Relaxed surfaces of TbB (R-3m)

Miller indices refer to the conventional cell with roughly a = 3.3 Å, c = 21.0 Å. A slab's termination, or an adsorbate's site, needn't be the most stable one. Unless it was free, the lattice is the bulk crystal's, which may come from another functional.

A (01-12) slab (8 B and 8 Tb atoms, net moment 1.9 μB), relaxed in r2SCAN+D4:
16
Lattice="3.3064 0 0 0 7.4594 0 0 0 25.4905" pbc="T T F"
Tb 0 1.489 7.415
B 1.653 0.074 8.503
Tb 1.653 5.145 9.297
B 0 7.216 9.271
Tb 1.653 1.308 10.607
B 0 6.591 10.953
B 1.653 6.292 11.826
Tb 0 4.242 12.157
Tb 0 0.287 13.334
B 1.653 5.696 13.665
B 0 5.396 14.537
Tb 1.653 3.22 14.883
B 0 4.772 16.22
Tb 1.653 6.843 16.194
B 1.653 4.454 16.987
Tb 0 3.039 18.076

A (0 1 -1 11) slab (14 B and 14 Tb atoms, net moment 0.6 μB), relaxed in r2SCAN+D4:
28
Lattice="3.3064 0 0 1.6532 12.7369 0 0 0 26.5832" pbc="T T F"
Tb 3.306 11.486 7.798
B 1.653 1.11 8.668
Tb 3.306 2.933 8.829
B 3.306 0.369 9.033
Tb 1.653 8.894 9.262
B 1.653 11.494 9.893
B 3.306 10.673 10.349
Tb 3.306 6.429 10.925
Tb 1.653 0.595 11.061
B 3.306 9.062 11.385
B 1.653 8.289 11.925
Tb 1.653 10.885 12.432
Tb 1.653 4.131 12.534
B 1.653 6.742 13.015
B 3.306 5.951 13.568
Tb 3.306 8.562 14.049
Tb 3.307 1.808 14.151
B 3.306 4.404 14.658
B 1.653 3.631 15.198
Tb 3.307 12.098 15.522
Tb 1.653 6.265 15.658
B 1.654 2.021 16.235
B 3.307 1.199 16.69
Tb 3.307 3.8 17.321
B 1.654 12.325 17.551
Tb 1.654 9.76 17.754
B 3.307 11.583 17.916
Tb 1.654 1.207 18.785

A (1 1 -2 12) slab (18 B and 18 Tb atoms, net moment 1.1 μB), relaxed in r2SCAN+D4:
36
Lattice="5.7268 0 0 1.9089 9.784 0 0 0 27.6673" pbc="T T F"
Tb 3.811 5.19 7.786
Tb 0.955 3.632 8.936
B 1.802 6.015 9.15
B 5.826 6.01 9.154
Tb 3.805 7.582 9.863
Tb 3.808 2.588 10.088
B 2.858 5.046 10.25
B 4.775 5.047 10.249
Tb 0.943 1.436 11.371
B 1.91 3.923 11.447
B 5.724 3.928 11.445
Tb 6.685 6.492 11.508
Tb 3.8 0.326 12.555
B 2.866 2.825 12.637
B 4.763 2.814 12.629
Tb 3.811 5.377 12.669
Tb 2.888 8.979 13.725
B 1.92 1.691 13.831
B 5.716 1.69 13.836
Tb 0.93 4.186 13.943
B 2.873 0.567 15.038
B 4.77 0.556 15.03
Tb 5.733 7.788 14.998
Tb 3.836 3.055 15.112
Tb 2.859 6.674 16.16
B 1.908 9.242 16.22
B 3.821 9.237 16.223
Tb 0.966 1.945 16.296
B 4.77 8.118 17.418
B 6.687 8.119 17.417
Tb 3.827 0.793 17.579
Tb 5.739 5.583 17.804
B 2.016 7.15 18.517
B 3.719 7.155 18.513
Tb 2.863 9.533 18.731
Tb 5.733 7.975 19.881

A (10-17) slab (10 B and 10 Tb atoms, net moment 0.1 μB), relaxed in r2SCAN+D4:
20
Lattice="3.3064 0 0 -1.6532 9.8304 0 0 0 24.493" pbc="T T F"
Tb 1.653 8.684 7.836
Tb 1.653 3.2 7.864
B 1.653 0.678 8.097
B 0 1.307 8.621
B 0 2.649 9.882
Tb 0 5.329 9.877
Tb 1.653 0.601 10.548
B 1.653 3.331 10.53
B 1.653 4.645 11.899
Tb 1.653 7.298 11.953
Tb 0 2.633 12.54
B 0 5.285 12.594
Tb 0 9.329 13.945
B 0 6.599 13.963
Tb 1.653 4.601 14.616
B 1.653 7.281 14.611
B 1.653 8.623 15.872
B 0 9.253 16.396
Tb 0 6.731 16.629
Tb 0 1.247 16.657

A (02-27) slab (16 B and 16 Tb atoms, net moment 1.9 μB), relaxed in r2SCAN+D4:
32
Lattice="3.3064 0 0 1.6532 15.8944 0 0 0 25.4919" pbc="T T F"
Tb 3.306 1.468 7.502
B 3.306 15.752 8.291
Tb 3.306 8.968 8.655
Tb 3.306 13.276 8.666
B 1.653 15.301 8.986
B 1.653 7.303 9.412
Tb 1.653 4.781 9.795
B 3.306 6.818 10.093
B 1.653 14.363 10.52
Tb 1.653 0.661 10.591
Tb 1.653 11.79 11.203
B 3.306 13.881 11.309
B 3.306 5.897 11.674
Tb 1.653 8.035 11.732
Tb 3.306 3.384 12.427
B 1.653 5.458 12.494
B 3.306 12.968 12.998
Tb 1.653 15.041 13.064
Tb 3.306 10.39 13.76
B 1.653 12.528 13.818
B 1.653 4.544 14.183
Tb 3.306 6.636 14.288
Tb 1.653 1.87 14.901
B 3.306 4.062 14.972
B 1.653 11.607 15.399
Tb 3.306 13.644 15.697
B 3.306 11.122 16.08
B 3.306 3.125 16.506
Tb 1.653 5.149 16.826
Tb 1.653 9.457 16.837
B 1.653 2.673 17.201
Tb 3.306 1.063 17.99

A (2 1 -3 16) slab (26 B and 26 Tb atoms, net moment 1.3 μB), relaxed in r2SCAN+D4:
52
Lattice="8.7478 0 0 3.7491 9.2366 0 0 0 27.0225" pbc="T T F"
Tb 8.775 0.924 7.765
Tb 5.639 2.139 8.554
Tb 6.923 7.4 8.662
B 8.854 8.968 8.713
B 10.48 9.148 8.813
B 1.901 0.194 9.396
Tb 2.459 2.734 9.377
B 3.751 0.46 9.59
Tb 3.683 7.669 9.773
B 7.523 0.899 10.089
Tb 8.132 3.456 10.184
B 0.634 1.081 10.337
B 4.36 1.58 10.897
Tb 5.005 4.168 11.042
Tb 9.378 8.377 11.023
B 6.263 1.816 11.167
B 1.252 2.235 11.704
Tb 6.234 9.018 11.783
Tb 10.631 4.817 11.927
B 3.114 2.466 11.985
B 6.872 2.94 12.533
Tb 8.125 0.53 12.593
Tb 7.501 5.502 12.718
B 8.746 3.147 12.811
B 3.75 3.606 13.369
Tb 5.025 1.238 13.46
Tb 4.347 6.201 13.562
B 5.622 3.833 13.654
B 9.374 4.292 14.212
Tb 1.871 1.938 14.304
Tb 9.995 6.909 14.43
B 2.5 4.5 14.49
B 6.259 4.973 15.037
Tb 7.489 2.622 15.096
Tb 6.887 7.658 15.24
B 8.121 5.204 15.318
B 3.109 5.624 15.855
Tb 4.368 3.271 15.981
Tb 3.744 8.299 16
B 5.013 5.86 16.125
B 8.738 6.359 16.685
Tb 9.989 3.983 16.838
B 10.598 6.541 16.933
Tb 9.438 9.007 17.25
B 5.621 6.98 17.432
Tb 6.914 4.706 17.645
B 7.471 7.245 17.627
B 11.389 7.528 18.21
B 4.268 7.708 18.309
Tb 2.45 0.039 18.361
Tb 3.734 5.3 18.469
Tb 9.346 6.515 19.257

A (01-15) slab (10 B and 10 Tb atoms, net moment 0.1 μB), relaxed in r2SCAN+D4:
20
Lattice="3.3064 0 0 1.6532 8.6472 0 0 0 25.7181" pbc="T T F"
Tb 3.306 5.421 7.69
Tb 1.653 1.091 8.204
B 1.653 3.638 8.162
B 3.306 3.067 8.748
B 3.306 1.886 10.149
Tb 1.653 7.895 10.532
Tb 1.653 4.033 10.575
B 1.653 1.301 10.886
B 1.653 0.215 12.472
Tb 3.306 2.296 12.744
Tb 3.306 6.262 12.974
B 1.653 8.343 13.247
B 1.653 7.257 14.832
Tb 1.653 4.525 15.143
Tb 1.653 0.663 15.186
B 3.306 6.672 15.569
B 3.306 5.491 16.97
Tb 1.653 7.467 17.514
B 1.653 4.92 17.556
Tb 3.306 3.137 18.028

A (10-14) slab (10 B and 10 Tb atoms, net moment 1.1 μB), relaxed in r2SCAN+D4:
20
Lattice="3.3064 0 0 0 8.1593 0 0 0 26.3537" pbc="T T F"
Tb 1.653 2.532 7.554
B 0 4.258 8.176
Tb 0 6.783 8.421
B 1.653 4.768 8.813
B 1.653 5.805 10.309
Tb 0 3.649 10.534
Tb 1.653 0.206 10.927
B 0 6.307 11.106
B 0 7.271 12.763
Tb 1.653 5.168 12.865
Tb 0 1.652 13.488
B 1.653 7.708 13.591
B 1.653 0.513 15.247
Tb 0 6.613 15.427
Tb 1.653 3.17 15.82
B 0 1.015 16.045
B 0 2.052 17.541
Tb 1.653 0.037 17.933
B 1.653 2.561 18.178
Tb 0 4.288 18.8

A (21-31) slab (20 B and 20 Tb atoms, net moment 0.9 μB), relaxed in r2SCAN+D4:
40
Lattice="7.4594 0 0 -2.1983 8.4671 0 0 0 26.0013" pbc="T T F"
Tb 4.736 5.12 7.455
Tb 1.191 0.274 8.256
B 6.201 3.434 8.414
B 6.707 1.886 8.596
Tb 3.337 7.995 8.672
B 5.457 6.546 9.27
Tb 0.968 3.514 9.487
B 6.005 4.773 9.57
Tb 4.611 2.456 9.973
B 7.05 1.161 10.205
B 5.343 7.823 10.529
Tb 0.21 6.545 10.56
Tb 3.972 5.56 11.003
B -1.07 4.236 11.233
B -0.566 2.415 11.597
Tb 1.738 1.091 11.686
Tb 5.564 0.152 12.122
B -1.741 7.284 12.293
B -1.242 5.502 12.64
Tb 1.075 4.154 12.798
Tb 4.919 3.212 13.203
B -0.224 1.864 13.361
B 0.275 0.082 13.708
Tb 0.429 7.215 13.879
Tb 4.256 6.275 14.316
B -0.9 4.951 14.404
B -0.396 3.13 14.768
Tb 2.022 1.806 14.999
Tb 5.784 0.821 15.441
B -1.548 8.01 15.472
B -1.056 6.205 15.796
Tb 1.383 4.91 16.029
B -0.011 2.593 16.431
Tb 5.026 3.852 16.515
B 0.537 0.82 16.731
Tb 0.458 7.838 17.329
B -0.713 5.48 17.405
B -0.207 3.932 17.588
Tb 4.803 7.092 17.745
Tb 1.258 2.246 18.547

A (10-11) slab (8 B and 8 Tb atoms, net moment 0.4 μB), relaxed in r2SCAN+D4:
16
Lattice="3.3064 0 0 -1.6532 7.2739 0 0 0 26.2414" pbc="T T F"
Tb 0 5.345 7.468
B 1.653 6.552 8.754
B 0 6.784 9.55
Tb 0 1.56 9.751
Tb 1.653 5.089 10.696
B 0 7.214 11.283
B 0 0.167 12.179
Tb 1.653 2.181 12.706
Tb 0 5.844 13.535
B 0 0.584 14.063
B 1.653 0.811 14.959
Tb 0 2.936 15.545
Tb 1.653 6.465 16.491
B 1.653 1.241 16.691
B 0 1.473 17.488
Tb 1.653 2.68 18.774

A (2 1 -3 13) slab (24 B and 24 Tb atoms, net moment 0.6 μB), relaxed in r2SCAN+D4:
48
Lattice="8.7478 0 0 -1.8745 8.6019 0 0 0 26.5015" pbc="T T F"
Tb 0.051 1.054 7.703
Tb 1.331 6.744 8.409
B 3.237 8.385 8.55
Tb 5.639 2.196 8.627
B 4.86 8.542 8.621
B 1.907 0.132 9.254
Tb 6.8 6.957 9.442
B 3.753 0.388 9.471
Tb 2.456 2.677 9.492
B 7.532 0.778 10.003
B 0.64 0.924 10.272
Tb -0.584 3.315 10.346
Tb 3.777 7.536 10.772
B 4.368 1.367 10.886
B 6.271 1.578 11.182
Tb 4.986 3.903 11.325
Tb 0.619 8.097 11.595
B 1.253 1.948 11.759
B 3.109 2.155 12.061
Tb 1.872 4.51 12.184
Tb 8.129 0.144 12.458
B 6.881 2.558 12.651
B 0.002 2.743 12.943
Tb 7.481 5.106 13.08
Tb 5.016 0.795 13.421
B 3.747 3.157 13.558
B 5.615 3.343 13.85
Tb 4.367 5.756 14.043
Tb 1.878 1.391 14.317
B 0.641 3.746 14.441
B 2.497 3.952 14.743
Tb 1.256 6.405 14.907
Tb 7.511 1.997 15.176
B 6.226 4.322 15.32
B -0.618 4.533 15.615
Tb 6.845 6.967 15.729
Tb 4.333 2.586 16.155
B 3.11 4.977 16.229
B 4.965 5.122 16.498
Tb 1.293 3.224 17.009
B -0.004 5.513 17.03
Tb 3.823 7.545 17.06
B 1.842 5.768 17.247
Tb 6.858 3.705 17.875
B 5.762 5.96 17.881
B 7.386 6.118 17.952
Tb 0.544 7.758 18.093
Tb 3.698 4.847 18.799
